Relaxed structures from a DFT study of B on In's site at the intrinsic stacking fault on (111) in InSb (F-43m)

They can include metastable forms, forms that only their symmetry keeps from distorting, and reference structures, such as a clean host or a free molecule. Many lattices were held, and may come from another functional. Learned potentials proposed many of the starting structures, and made any amorphous part.

A periodic cell with the fault and a point defect at one site (1 B, 59 In and 60 Sb atoms), relaxed in r2SCAN:
120
Lattice="13.928 -8.0413 0 0 16.0826 0 0 0 18.9736" pbc="T T T"
In 6.962 -4.019 0.015
In 11.608 -4.019 0.017
In 11.605 4.023 0.016
In -0.001 8.041 0.015
In 9.285 8.041 0.016
In 2.323 12.064 0.017
Sb 0.014 0.009 2.797
Sb 4.642 -0.006 2.807
Sb 9.27 0.009 2.798
Sb 2.315 4.024 2.807
Sb 6.968 4.024 2.801
Sb 4.641 8.025 2.799
Sb 6.964 -4.008 2.862
Sb 11.616 -4.03 2.863
Sb 11.594 4.013 2.862
Sb 0.01 8.037 2.862
Sb 9.271 8.036 2.863
Sb 2.317 12.076 2.863
In 4.642 2.681 3.702
In 9.283 -5.361 3.804
In 2.321 -1.313 3.806
In 6.964 -1.314 3.805
In 11.592 -1.334 3.769
In 0.022 2.668 3.806
In 9.26 2.669 3.805
In 13.926 2.681 3.804
In 2.343 6.689 3.805
In 6.94 6.687 3.804
In 11.62 6.71 3.767
In 4.64 10.707 3.769
Sb 4.644 2.682 6.539
Sb 11.594 -1.335 6.618
Sb 11.618 6.708 6.616
Sb 4.64 10.709 6.618
Sb 9.284 -5.362 6.653
Sb 2.326 -1.293 6.664
Sb 6.959 -1.295 6.663
Sb 0.043 2.662 6.664
Sb 9.242 2.662 6.663
Sb 2.357 6.674 6.664
Sb 6.926 6.674 6.663
Sb -0.001 10.722 6.653
In 11.623 -6.698 7.587
In 9.273 -2.669 7.589
In 13.924 -2.678 7.555
In 11.589 1.343 7.587
In 9.29 5.364 7.552
In 2.325 9.366 7.589
In 6.957 9.366 7.587
In 0.011 13.416 7.587
In 4.643 13.398 7.554
In 2.405 1.389 7.677
In 6.882 1.386 7.679
In 4.642 5.268 7.679
Sb 11.691 -6.667 10.443
Sb 13.9 -2.666 10.411
Sb 9.214 -2.625 10.445
Sb 11.522 1.374 10.443
Sb 9.312 5.377 10.409
Sb 2.334 9.29 10.445
Sb 6.95 9.291 10.443
Sb 4.643 13.37 10.41
Sb 0.071 13.458 10.443
Sb 2.693 1.554 10.569
Sb 6.591 1.555 10.57
Sb 4.643 4.931 10.569
In 11.576 -1.323 11.379
In 2.417 -1.235 11.379
In 6.866 -1.235 11.38
In 0.139 2.709 11.379
B 4.64 2.679 11.35
In 9.144 2.711 11.379
In 13.927 2.68 11.363
In 2.364 6.563 11.38
In 6.92 6.564 11.38
In 11.636 6.718 11.378
In 4.642 10.686 11.379
In 9.284 10.72 11.363
Sb 4.64 2.679 13.767
Sb 9.284 -5.36 14.224
Sb 2.325 -1.343 14.23
Sb 6.96 -1.342 14.231
Sb 11.606 -1.338 14.236
Sb -0.001 2.685 14.23
Sb 9.283 2.686 14.23
Sb 2.317 6.699 14.231
Sb 6.967 6.697 14.231
Sb 11.609 6.703 14.234
Sb 0 10.721 14.224
Sb 4.643 10.721 14.236
In 2.386 1.378 15.045
In 6.896 1.378 15.044
In 4.641 5.283 15.045
In 11.603 -6.7 15.182
In 4.642 -2.681 15.184
In 9.288 -2.681 15.183
In 11.608 1.342 15.182
In -0.001 5.361 15.184
In 9.289 5.363 15.182
In 2.322 9.384 15.182
In 6.965 9.382 15.182
In -0.001 13.399 15.182
Sb 2.359 1.363 17.92
Sb 6.924 1.363 17.919
Sb 4.64 5.316 17.919
Sb 11.605 -6.696 18.029
Sb 9.282 -2.682 18.029
Sb 13.921 -2.676 18.027
Sb 11.606 1.345 18.029
Sb 9.292 5.366 18.025
Sb 2.317 9.381 18.029
Sb 6.966 9.38 18.029
Sb 0.003 13.4 18.028
Sb 4.642 13.396 18.027
In 0.036 0.022 18.913
In 4.642 0.007 18.936
In 9.247 0.023 18.914
In 2.325 4.019 18.936
In 6.96 4.02 18.928
In 4.642 7.998 18.915

A periodic cell with the fault and a point defect at one site (1 B, 59 In and 60 Sb atoms), relaxed in r2SCAN:
120
Lattice="13.928 -8.0413 0 0 16.0826 0 0 0 18.9736" pbc="T T T"
In 11.64 -4.04 0.052
In 6.931 4.002 0.053
In 2.321 12.101 0.052
Sb 6.973 -4.027 2.832
Sb 4.642 -0.001 2.831
Sb 9.295 -0.007 2.83
Sb 13.926 0.011 2.83
Sb 2.319 4.022 2.83
Sb 11.594 4.012 2.832
Sb 9.272 8.035 2.832
Sb 13.923 8.038 2.833
Sb 4.641 8.054 2.83
Sb 11.669 -4.059 2.912
Sb 6.899 3.984 2.913
Sb 2.32 12.136 2.912
In 9.3 -5.367 3.79
In 11.617 -1.352 3.789
In 6.967 -1.342 3.764
In 9.268 2.673 3.79
In 2.321 6.707 3.764
In 6.948 6.691 3.791
In 11.598 6.696 3.767
In 0.002 10.737 3.789
In 4.638 10.737 3.79
In 2.319 -1.245 3.89
In 0.081 2.631 3.89
In 4.558 2.633 3.889
Sb 9.365 -5.398 6.636
Sb 6.985 -1.352 6.606
Sb 11.678 -1.389 6.636
Sb 9.205 2.642 6.637
Sb 2.321 6.726 6.605
Sb 6.89 6.651 6.637
Sb 11.584 6.688 6.608
Sb 0.007 10.81 6.636
Sb 4.636 10.809 6.636
Sb 2.321 -0.912 6.771
Sb 0.37 2.467 6.771
Sb 4.271 2.467 6.77
In 11.747 -6.728 7.576
In 9.315 -2.696 7.558
In 4.597 -2.546 7.574
B 2.322 1.341 7.554
In 6.824 1.313 7.575
In 11.607 1.342 7.565
In 0.093 5.256 7.573
In 4.549 5.254 7.575
In 9.255 5.344 7.56
In 2.322 9.416 7.558
In 6.965 9.382 7.566
In 0.046 13.537 7.576
Sb 2.322 1.341 9.976
Sb 4.648 -2.677 10.424
Sb 9.281 -2.678 10.416
Sb 6.963 1.335 10.425
Sb 11.606 1.341 10.425
Sb 0.005 5.364 10.424
Sb 4.637 5.364 10.425
Sb 9.289 5.363 10.416
Sb 13.925 5.365 10.426
Sb 2.321 9.378 10.415
Sb 6.965 9.381 10.425
Sb 11.609 9.377 10.426
In 2.323 -1.266 11.252
In 0.065 2.645 11.252
In 4.58 2.644 11.25
In 9.286 -5.354 11.374
In 6.965 -1.341 11.389
In 11.6 -1.345 11.373
In 9.284 2.687 11.374
In 2.32 6.703 11.389
In 6.969 6.696 11.374
In 11.605 6.701 11.39
In 0.006 10.719 11.374
In 4.636 10.719 11.373
Sb 2.322 -1.297 14.141
Sb 0.037 2.66 14.141
Sb 4.606 2.66 14.14
Sb 9.293 -5.363 14.23
Sb 6.977 -1.347 14.247
Sb 11.612 -1.343 14.229
Sb 9.278 2.679 14.23
Sb 2.321 6.717 14.246
Sb 6.958 6.697 14.23
Sb 11.594 6.694 14.247
Sb 0.002 10.73 14.23
Sb 4.643 10.73 14.229
In 11.636 -6.691 15.148
In 4.62 -2.66 15.147
In 6.936 1.351 15.147
In 0.006 5.333 15.146
In 4.637 5.332 15.147
In 0.023 13.423 15.148
In 9.303 -2.688 15.203
In 2.323 1.342 15.186
In 11.607 1.342 15.173
In 9.27 5.353 15.204
In 2.323 9.402 15.201
In 6.965 9.382 15.174
Sb 11.613 -6.697 18.006
Sb 4.634 -2.676 18.005
Sb 13.926 -2.689 18.004
Sb 2.319 1.34 18.024
Sb 6.955 1.346 18.005
Sb 11.606 1.34 18.016
Sb 4.643 5.352 18.005
Sb 6.963 9.382 18.017
Sb 0.007 13.406 18.006
Sb 9.311 -2.696 18.052
Sb 9.258 5.346 18.053
Sb 2.32 9.413 18.051
In 6.962 -4.017 18.96
In 4.644 -0.001 18.959
In 9.281 0 18.957
In 2.321 4.024 18.959
In 11.607 4.023 18.959
In 0.001 8.038 18.957
In 4.64 8.039 18.957
In 9.287 8.041 18.96
In 13.924 8.04 18.962

A periodic cell with the fault and a point defect at one site (1 B, 59 In and 60 Sb atoms), relaxed in r2SCAN:
120
Lattice="13.928 -8.0413 0 0 16.0826 0 0 0 18.9736" pbc="T T T"
Sb 0.034 0.021 2.732
Sb 4.603 0.021 2.731
Sb 2.319 3.977 2.731
Sb 11.6 -4.019 2.834
Sb 9.278 0.001 2.841
Sb 13.924 -0.004 2.839
Sb 6.966 4.023 2.83
Sb 11.608 4.022 2.84
Sb 4.639 8.036 2.841
Sb 9.286 8.042 2.841
Sb 2.319 12.056 2.834
Sb 6.958 12.062 2.838
In 2.319 -1.334 3.742
In 6.921 -1.32 3.742
In 0.003 2.677 3.742
In 4.636 2.677 3.741
In 2.317 6.655 3.742
In 11.643 6.723 3.742
In 9.284 -5.36 3.793
In 11.602 -1.342 3.793
In 9.282 2.682 3.792
In 6.963 6.698 3.792
In 0 10.722 3.793
In 4.638 10.721 3.793
Sb 9.293 -5.366 6.642
Sb 13.925 -5.359 6.589
Sb 6.94 -1.327 6.608
Sb 11.614 -1.344 6.642
Sb 4.648 2.684 6.588
Sb 9.278 2.676 6.641
Sb 13.927 2.692 6.642
Sb 2.32 6.675 6.608
Sb 6.956 6.698 6.641
Sb 11.629 6.715 6.608
Sb 4.642 10.731 6.642
Sb 2.322 14.74 6.589
In 2.324 1.343 7.498
In 11.63 -6.695 7.603
In 4.627 -2.664 7.603
In 9.27 -2.672 7.562
In 6.943 1.346 7.602
In 11.607 1.341 7.59
In 0.006 5.34 7.603
In 4.637 5.342 7.602
In 9.301 5.37 7.56
In 2.32 9.366 7.562
In 6.964 9.383 7.59
In 0.016 13.421 7.603
Sb 2.321 1.341 10.344
Sb 9.277 -2.676 10.423
Sb 9.293 5.366 10.421
Sb 2.321 9.374 10.423
Sb 11.649 -6.679 10.473
Sb 4.603 -2.655 10.473
Sb 11.606 1.341 10.45
Sb 6.921 1.36 10.472
Sb 0.002 5.315 10.472
Sb 4.637 5.315 10.472
Sb 6.964 9.382 10.45
Sb 0.039 13.43 10.473
In 9.297 -5.358 11.388
In 11.609 -1.352 11.388
In 6.956 -1.338 11.38
In 9.271 2.684 11.385
In 2.319 6.695 11.38
In 6.959 6.688 11.385
In 11.613 6.706 11.379
In 0.008 10.732 11.388
In 4.633 10.731 11.388
In 2.321 -1.244 11.486
In 0.082 2.635 11.486
In 4.56 2.634 11.484
Sb 9.364 -5.389 14.246
Sb 11.67 -1.391 14.245
Sb 6.979 -1.349 14.234
Sb 9.204 2.652 14.243
Sb 6.898 6.648 14.243
Sb 2.319 6.72 14.234
Sb 11.59 6.693 14.234
Sb 0.014 10.805 14.245
Sb 4.629 10.804 14.245
Sb 2.321 -0.912 14.378
Sb 0.37 2.468 14.379
Sb 4.271 2.468 14.378
In 11.743 -6.715 15.181
In 9.309 -2.692 15.178
In 4.587 -2.554 15.181
B 2.322 1.341 15.17
In 6.826 1.326 15.179
In 11.605 1.343 15.163
In 0.08 5.251 15.182
In 4.56 5.251 15.179
In 9.26 5.348 15.175
In 2.322 9.41 15.178
In 6.964 9.381 15.163
In 0.055 13.529 15.181
Sb 2.319 1.34 17.561
Sb 11.604 -6.699 18.019
Sb 9.283 -2.68 18.022
Sb 13.923 -2.682 18.02
Sb 6.962 1.342 18.018
Sb 11.602 1.34 18.013
Sb 4.642 5.361 18.017
Sb 9.283 5.361 18.02
Sb 2.319 9.381 18.022
Sb 6.961 9.38 18.014
Sb -0.001 13.4 18.019
Sb 4.637 13.401 18.019
In 0.063 0.037 18.832
In 4.575 0.038 18.832
In 2.32 3.945 18.832
In 11.603 -4.02 18.967
In 9.283 -0.001 18.971
In 13.925 0.002 18.967
In 6.963 4.022 18.961
In 11.602 4.02 18.97
In 4.639 8.043 18.971
In 9.282 8.04 18.97
In 2.318 12.06 18.968
In 6.963 12.061 18.966

A periodic cell with the fault and a point defect at one site (1 B, 59 In and 60 Sb atoms), relaxed in r2SCAN:
120
Lattice="13.928 -8.0413 0 0 16.0826 0 0 0 18.9736" pbc="T T T"
In 6.959 -3.998 0
In 11.625 -4.025 0.003
In 11.589 4.017 0.002
In 0.017 8.027 0.001
In 9.272 8.029 0.002
In 2.326 12.081 0.003
In 4.643 0.097 0.107
In 2.406 3.973 0.109
In 6.882 3.973 0.106
Sb 11.683 -4.054 2.846
Sb 6.956 -3.94 2.844
Sb 9.298 -0.009 2.83
Sb 11.529 3.987 2.845
Sb 0.066 7.995 2.844
Sb 9.216 7.992 2.845
Sb 13.911 8.032 2.827
Sb 4.64 8.058 2.83
Sb 2.33 12.146 2.845
Sb 4.642 0.424 2.986
Sb 2.688 3.809 2.988
Sb 6.593 3.808 2.986
In 9.287 -5.362 3.771
In 11.632 -1.353 3.765
In 2.374 -1.212 3.781
In 6.907 -1.216 3.78
In 0.136 2.664 3.781
B 4.641 2.679 3.78
In 9.147 2.665 3.78
In 2.4 6.59 3.781
In 6.88 6.591 3.78
In 11.579 6.686 3.764
In 0 10.725 3.771
In 4.643 10.751 3.764
Sb 4.641 2.678 6.173
Sb 13.924 -5.363 6.618
Sb 6.965 -1.342 6.618
Sb 11.61 -1.344 6.61
Sb 9.285 2.678 6.618
Sb 13.926 2.68 6.622
Sb 2.32 6.703 6.619
Sb 6.961 6.703 6.618
Sb 11.6 6.698 6.61
Sb 4.641 10.727 6.61
Sb 9.284 10.721 6.622
Sb 2.317 14.741 6.618
In 2.382 1.376 7.441
In 6.899 1.375 7.442
In 4.641 5.286 7.441
In 4.642 -2.677 7.564
In 9.293 -2.678 7.573
In 11.607 1.33 7.573
In 0.002 5.359 7.565
In 9.281 5.359 7.563
In 13.917 5.363 7.574
In 2.327 9.388 7.574
In 6.955 9.388 7.574
In 11.604 9.371 7.574
Sb 2.357 1.361 10.332
Sb 6.927 1.361 10.333
Sb 4.643 5.318 10.333
Sb 4.643 -2.68 10.418
Sb 9.287 -2.674 10.432
Sb 11.6 1.335 10.431
Sb 0.001 5.361 10.419
Sb 9.286 5.361 10.417
Sb 13.926 5.367 10.431
Sb 2.328 9.38 10.432
Sb 6.957 9.379 10.431
Sb 11.611 9.377 10.432
In 2.327 -1.311 11.344
In 6.957 -1.31 11.344
In 0.028 2.671 11.345
In 9.255 2.672 11.345
In 2.344 6.68 11.345
In 6.942 6.679 11.344
In 9.284 -5.361 11.377
In 11.615 -1.346 11.399
In 4.641 2.68 11.382
In 13.927 2.679 11.377
In 11.598 6.696 11.4
In 4.642 10.732 11.4
Sb 9.286 -5.36 14.233
Sb 2.318 -1.33 14.213
Sb 6.971 -1.331 14.214
Sb 0.007 2.673 14.214
Sb 4.645 2.681 14.233
Sb 9.281 2.673 14.214
Sb 2.333 6.702 14.215
Sb 6.955 6.701 14.214
Sb 0.001 10.721 14.233
Sb 11.64 -1.357 14.262
Sb 11.578 6.685 14.261
Sb 4.645 10.759 14.262
In 9.293 -2.676 15.178
In 4.644 -2.631 15.221
In 2.324 1.341 15.178
In 6.966 1.339 15.178
In 11.607 1.337 15.179
In 0.044 5.338 15.222
In 9.247 5.339 15.22
In 4.644 5.363 15.179
In 13.926 5.364 15.176
In 2.329 9.386 15.177
In 6.961 9.383 15.178
In 11.608 9.378 15.176
Sb 9.298 -2.684 18.025
Sb 2.319 1.34 18.024
Sb 6.967 1.339 18.025
Sb 11.619 1.333 18.026
Sb 4.643 5.364 18.025
Sb 13.917 5.356 18.023
Sb 2.325 9.395 18.025
Sb 6.964 9.396 18.025
Sb 11.595 9.375 18.024
Sb 4.642 -2.602 18.09
Sb 0.068 5.321 18.091
Sb 9.219 5.323 18.089
In 9.292 -0.001 18.964
In 4.645 8.048 18.964
In 13.922 8.039 18.96

A periodic cell with the fault and a point defect at one site (1 B, 59 In and 60 Sb atoms), relaxed in r2SCAN:
120
Lattice="13.928 -8.0413 0 0 16.0826 0 0 0 18.9736" pbc="T T T"
Sb -0.001 0.002 2.377
Sb 6.963 -4.021 2.829
Sb 11.606 -4.021 2.829
Sb 4.641 0 2.83
Sb 9.284 0 2.823
Sb 2.319 4.021 2.831
Sb 6.962 4.02 2.83
Sb 11.605 4.022 2.832
Sb -0.001 8.042 2.83
Sb 4.641 8.042 2.824
Sb 9.284 8.041 2.83
Sb 2.32 12.063 2.831
In 2.254 -1.301 3.649
In -0.001 2.605 3.649
In 11.672 6.741 3.648
In 9.285 -5.361 3.773
In 6.966 -1.34 3.78
In 11.604 -1.337 3.78
In 4.64 2.68 3.774
In 9.282 2.678 3.78
In 2.321 6.705 3.781
In 6.96 6.701 3.78
In -0.001 10.724 3.774
In 4.643 10.72 3.78
Sb 13.926 -5.404 6.526
Sb 2.282 -1.318 6.526
Sb 11.643 6.723 6.526
Sb 9.285 -5.362 6.617
Sb 6.962 -1.334 6.627
Sb 11.6 -1.343 6.627
Sb 4.639 2.68 6.618
Sb 9.289 2.678 6.627
Sb 13.926 2.683 6.619
Sb 2.324 6.699 6.627
Sb 6.962 6.708 6.627
Sb 4.636 10.719 6.627
In 11.614 -6.706 7.547
In 4.607 -2.66 7.521
In 2.311 1.336 7.548
In -0.001 5.322 7.522
In 9.318 5.381 7.521
In -0.001 13.413 7.548
In 9.28 -2.689 7.586
In 6.957 1.349 7.587
In 11.615 1.342 7.587
In 4.646 5.353 7.587
In 2.31 9.383 7.588
In 6.968 9.391 7.587
Sb 11.613 -6.706 10.408
Sb 4.628 -2.673 10.394
Sb 9.285 -2.696 10.447
Sb 13.926 -2.695 10.394
Sb 2.312 1.336 10.408
Sb 6.948 1.347 10.447
Sb 11.618 1.35 10.448
Sb 4.64 5.345 10.448
Sb 9.296 5.368 10.394
Sb 13.926 5.369 10.408
Sb 2.307 9.39 10.448
Sb 6.977 9.388 10.448
In 9.314 -5.378 11.429
In 13.926 -5.367 11.373
In 6.955 -1.346 11.373
In 11.613 -1.343 11.373
In 4.611 2.663 11.43
In 9.281 2.689 11.374
In 13.926 2.714 11.43
In 2.311 6.698 11.374
In 6.968 6.695 11.374
In 11.609 6.703 11.372
In 4.643 10.73 11.374
In 2.314 14.745 11.373
Sb 6.972 -1.352 14.233
Sb 2.324 -1.342 14.232
Sb 11.612 -1.327 14.233
Sb 0 2.683 14.232
Sb 9.271 2.679 14.234
Sb 2.315 6.714 14.234
Sb 6.955 6.689 14.234
Sb 11.604 6.699 14.231
Sb 4.657 10.719 14.234
Sb 9.352 -5.399 14.305
Sb 4.576 2.642 14.306
Sb 0 10.798 14.307
In 4.647 -2.683 15.179
In 9.3 -2.692 15.186
In 6.947 1.332 15.186
In 11.609 1.359 15.187
In 4.628 5.349 15.187
In 0 5.365 15.179
In 9.281 5.359 15.18
In 2.319 9.4 15.187
In 6.982 9.374 15.186
In 11.69 -6.75 15.287
In 2.239 1.292 15.289
In 0.001 13.498 15.289
Sb 9.352 -2.73 18.032
Sb 13.926 -2.663 18.021
Sb 6.886 1.305 18.032
Sb 11.615 1.424 18.033
Sb 4.573 5.312 18.033
Sb 9.268 5.35 18.022
Sb 7.041 9.347 18.032
Sb 2.312 9.464 18.033
Sb 4.656 13.392 18.021
Sb 1.951 1.128 18.171
Sb 13.926 5.785 18.171
Sb 11.975 9.167 18.169
In 11.688 -4.133 18.967
In 6.991 -4.036 18.958
B 0 -0.001 18.964
In 4.504 -0.016 18.968
In 9.285 0 18.952
In 2.238 3.91 18.969
In 6.935 4.004 18.959
In 11.661 4.147 18.971
In 4.643 8.042 18.953
In 9.423 8.025 18.968
In 0 8.073 18.959
In 2.265 12.188 18.97
